Relaxed surfaces of CaP4Na2Os4 (I4/mmm)

Miller indices refer to the conventional cell with roughly a = 4.0 Å, c = 23.2 Å. A slab's termination, or an adsorbate's site, needn't be the most stable one. Unless it was free, the lattice is the bulk crystal's, which may come from another functional.

A (001) slab (1 Ca, 2 Na, 4 Os and 4 P atoms), relaxed in r2SCAN:
11
Lattice="4.0668 0 0 0 4.0668 0 0 0 24.668" pbc="T T F"
Na 0 0 7.534
P 2.033 2.033 8.691
Os 2.033 0 9.888
Os 0 2.033 9.888
P 0 0 10.998
Ca 2.033 2.033 12.334
P 0 0 13.67
Os 2.033 0 14.78
Os 0 2.033 14.78
P 2.033 2.033 15.977
Na 0 0 17.134

A (101) slab (3 Ca, 6 Na, 12 Os and 12 P atoms), relaxed in r2SCAN:
33
Lattice="4.0668 0 0 -2.0334 11.6844 0 0 0 26.556" pbc="T T F"
Na 2.033 4.712 7.244
P 2.033 1.471 7.512
Os 0 2.43 8.003
P 2.033 7.777 8.463
Ca 2.033 11.074 8.691
Os 0 8.675 8.895
Os 2.033 1.783 9.833
P 0 2.957 10.195
Na 0 5.953 10.185
Os 2.033 8.373 10.806
P 0 9.468 11.007
P 2.033 0.172 11.513
Os 0 1.244 11.763
Na 2.033 3.676 12.211
P 2.033 6.831 12.567
Os 0 7.985 12.799
Ca 2.033 10.269 13.278
Os 2.033 0.868 13.757
P 0 2.022 13.989
Na 0 5.178 14.345
Os 2.033 7.609 14.793
P 0 8.682 15.043
P 0 11.069 15.549
Os 0 0.481 15.75
Na 2.033 2.901 16.371
P 2.033 5.896 16.361
Os 0 7.07 16.723
Os 2.033 0.178 17.661
Ca 2.033 9.464 17.865
P 0 1.076 18.093
Os 2.033 6.424 18.553
P 0 7.383 19.044
Na 0 4.142 19.312

A (114) slab (4 Ca, 8 Na, 16 Os and 16 P atoms), relaxed in r2SCAN:
44
Lattice="5.7513 0 0 2.8756 12.8634 0 0 0 24.5891" pbc="T T F"
Na 2.876 3.258 6.475
P 5.751 3.267 7.703
P 2.876 10.759 8.007
Ca 5.751 11.935 8.184
Na 5.751 6.22 8.431
Os 1.455 1.726 8.589
Os 4.296 1.726 8.589
Os 4.345 9.158 8.718
Os 7.158 9.158 8.718
P 5.751 0.048 9.163
P 2.876 7.436 9.217
P 2.876 2.053 10.338
P 5.751 9.371 10.47
Na 5.751 3.166 10.687
Os 1.437 0.271 11.003
Os 4.314 0.271 11.003
Na 2.876 4.856 11.026
Ca 2.876 10.413 11.022
Os 4.307 7.643 11.079
Os 7.195 7.643 11.079
P 5.751 11.471 11.693
P 5.751 5.907 11.77
P 5.751 0.527 12.819
P 2.876 7.828 12.896
Os 4.32 11.655 13.51
Os 7.183 11.655 13.51
Na 2.876 1.579 13.563
Os 1.437 6.164 13.586
Os 4.314 6.164 13.586
Ca 5.751 8.885 13.567
Na 5.751 3.269 13.902
P 2.876 9.927 14.119
P 2.876 4.381 14.251
P 5.751 6.387 15.426
P 5.751 11.863 15.372
Os 4.282 10.14 15.871
Os 7.22 10.14 15.871
Os 1.455 4.708 16
Os 4.296 4.708 16
Na 5.751 0.215 16.158
Ca 2.876 7.363 16.405
P 5.751 8.539 16.582
P 5.751 3.168 16.886
Na 2.876 3.177 18.114

A (107) slab (5 Ca, 10 Na, 20 Os and 20 P atoms), relaxed in r2SCAN:
55
Lattice="4.0668 0 0 -2.0334 18.3026 0 0 0 30.9724" pbc="T T F"
P 0 13.039 7.888
Na 2.033 10.103 8.03
Os 2.033 12.905 8.612
Os 0 11.572 9.971
P 0 9.233 10.154
Ca 0 14.84 10.155
Na 2.033 6.841 10.445
P 2.033 17.184 10.356
P 2.033 12.202 10.806
Os 2.033 9.886 11.12
Os 0 17.653 11.316
Os 0 8.236 12.297
Os 2.033 16.004 12.39
P 0 5.89 12.569
P 2.033 13.701 12.725
Na 0 0.856 12.834
Na 2.033 3.612 12.826
Ca 0 11.303 13.05
P 2.033 8.903 13.2
P 0 16.706 13.381
Os 2.033 6.622 13.521
Os 0 14.383 13.59
Os 0 5.014 14.761
Os 2.033 12.842 14.915
P 0 2.685 15.151
P 2.033 10.58 15.336
Na 2.033 0.389 15.515
Ca 0 8.141 15.486
Na 2.033 15.894 15.458
P 2.033 5.703 15.637
P 0 13.598 15.821
Os 2.033 3.441 16.058
Os 0 11.269 16.212
Os 0 1.9 17.382
Os 2.033 9.661 17.451
P 2.033 17.88 17.591
P 2.033 7.38 17.773
Ca 0 4.98 17.923
Na 2.033 12.671 18.147
Na 0 15.427 18.138
P 2.033 2.582 18.247
P 0 10.393 18.403
Os 2.033 0.279 18.582
Os 0 8.047 18.675
Os 2.033 16.933 19.657
Os 2.033 6.397 19.852
P 2.033 4.08 20.166
Na 2.033 9.442 20.528
P 0 17.402 20.617
Ca 0 1.443 20.817
P 0 7.05 20.818
Os 0 4.71 21.001
Os 2.033 3.377 22.361
Na 2.033 6.179 22.942
P 0 3.244 23.084

A (102) slab (9 Ca, 18 Na, 36 Os and 36 P atoms), relaxed in r2SCAN:
99
Lattice="4.0668 0 0 0 24.4072 0 0 0 33.276" pbc="T T F"
P 2.033 7.993 7.63
P 0 12.925 7.752
Na 0 16.091 7.847
Os 0 8.239 8.329
Os 2.033 13.755 8.431
Ca 2.033 10.714 8.62
Na 0 5.463 8.992
P 2.033 23.899 9.344
P 0 18.62 9.577
Os 0 0.39 9.929
Na 2.033 2.577 10.061
Os 2.033 7.672 10.149
Os 0 12.73 10.103
Os 2.033 19.419 10.16
Ca 0 21.742 10.258
P 0 8.614 10.596
P 2.033 13.783 10.677
Na 2.033 16.589 10.9
P 2.033 5.629 11.352
P 0 10.841 11.497
Os 2.033 23.944 11.688
Os 0 6.67 11.904
Os 2.033 11.837 11.917
Os 0 18.822 12.005
P 0 0.663 12.173
P 2.033 19.873 12.364
Na 0 14.182 12.736
Na 0 3.595 12.82
Ca 2.033 8.884 13.047
P 2.033 22.153 13.176
P 0 17.045 13.514
Os 0 23.186 13.552
Os 2.033 5.766 13.726
Os 0 11.232 13.823
Os 2.033 18.137 13.931
P 0 6.797 14.194
P 2.033 12.36 14.213
Na 2.033 1.089 14.299
Ca 0 20.329 14.722
Na 2.033 15.221 15.106
P 2.033 3.892 15.182
P 0 9.543 15.386
Os 2.033 22.576 15.496
Os 0 5.005 15.615
Os 2.033 10.596 15.763
Os 0 17.409 15.85
P 0 23.697 15.851
P 2.033 18.455 16.224
Na 0 12.782 16.516
Ca 2.033 7.46 16.638
Na 0 2.139 16.76
P 2.033 20.873 17.052
P 0 15.631 17.425
Os 0 21.919 17.425
Os 2.033 4.324 17.513
Os 0 9.915 17.661
Os 2.033 16.752 17.78
P 0 5.377 17.89
P 2.033 11.029 18.094
Na 2.033 24.107 18.17
Ca 0 18.999 18.554
Na 2.033 13.832 18.977
P 2.033 2.561 19.063
P 0 8.124 19.082
Os 2.033 21.191 19.345
Os 0 3.689 19.453
Os 2.033 9.155 19.55
Os 0 16.142 19.724
P 0 22.283 19.762
P 2.033 17.175 20.1
Ca 2.033 6.037 20.229
Na 0 0.739 20.54
Na 0 11.326 20.456
P 2.033 19.455 20.912
P 0 14.258 21.103
Os 0 20.506 21.271
Os 2.033 3.083 21.359
Os 0 8.251 21.372
Os 2.033 15.384 21.588
P 0 4.08 21.779
P 2.033 9.291 21.924
Na 2.033 22.739 22.376
P 2.033 1.138 22.599
P 0 6.307 22.68
Ca 0 17.586 23.018
Os 2.033 7.248 23.127
Os 2.033 19.909 23.116
Os 0 2.19 23.173
Na 2.033 12.343 23.215
Os 0 14.531 23.347
P 0 20.708 23.699
P 2.033 15.429 23.932
Na 0 9.458 24.284
Ca 2.033 4.207 24.656
Os 2.033 1.166 24.845
Os 0 6.682 24.947
Na 0 23.237 25.429
P 0 1.995 25.524
P 2.033 6.927 25.646

A (100) slab (6 Ca, 12 Na, 24 Os and 24 P atoms), relaxed in r2SCAN:
66
Lattice="4.0668 0 0 0 23.0122 0 0 0 25.1869" pbc="T T F"
Na 0 6.82 6.935
Na 0 16.192 6.935
Ca 0 0 7.176
P 0 3.338 7.43
P 0 10.195 7.395
P 0 12.818 7.395
P 0 19.674 7.43
Os 2.033 9.154 7.586
Os 2.033 13.858 7.586
Os 2.033 2.357 7.681
Os 2.033 20.655 7.681
Na 2.033 4.771 9.389
Ca 2.033 11.506 9.431
Na 2.033 18.241 9.389
P 2.033 7.851 9.471
Os 0 9.065 9.468
Os 0 13.948 9.468
P 2.033 15.161 9.471
P 2.033 1.226 9.641
Os 0 2.336 9.622
Os 0 20.676 9.622
P 2.033 21.786 9.641
Na 0 6.674 11.511
Os 2.033 9.039 11.504
P 0 10.157 11.49
P 0 12.855 11.49
Os 2.033 13.974 11.504
Na 0 16.338 11.511
Os 2.033 2.404 11.649
P 0 3.594 11.599
P 0 19.418 11.599
Os 2.033 20.608 11.649
Ca 0 0 11.719
Os 0 9.102 13.538
Ca 2.033 11.506 13.467
Os 0 13.91 13.538
P 2.033 7.912 13.588
P 2.033 15.101 13.588
P 2.033 1.349 13.697
Os 0 2.468 13.683
Na 2.033 4.832 13.676
Na 2.033 18.18 13.676
Os 0 20.545 13.683
P 2.033 21.663 13.697
P 0 10.28 15.546
P 0 12.732 15.546
Os 2.033 9.17 15.565
Os 2.033 13.842 15.565
Os 2.033 2.442 15.719
P 0 3.655 15.716
P 0 19.357 15.716
Os 2.033 20.571 15.719
Ca 0 0 15.756
Na 0 6.735 15.798
Na 0 16.278 15.798
Os 0 9.149 17.506
Os 0 13.863 17.506
Os 0 2.352 17.601
Os 0 20.66 17.601
P 2.033 1.311 17.792
P 2.033 8.168 17.757
P 2.033 14.844 17.757
P 2.033 21.701 17.792
Ca 2.033 11.506 18.011
Na 2.033 4.686 18.252
Na 2.033 18.326 18.252
